Relaxed crystal structures

SnAs (Fm-3m), relaxed in PBEsol:
{"group": "Fm-3m", "cell": {"a": 5.713}, "sites": [["Sn", "4a", 0, 0, 0], ["As", "4b", 0.5, 0.5, 0.5]]}
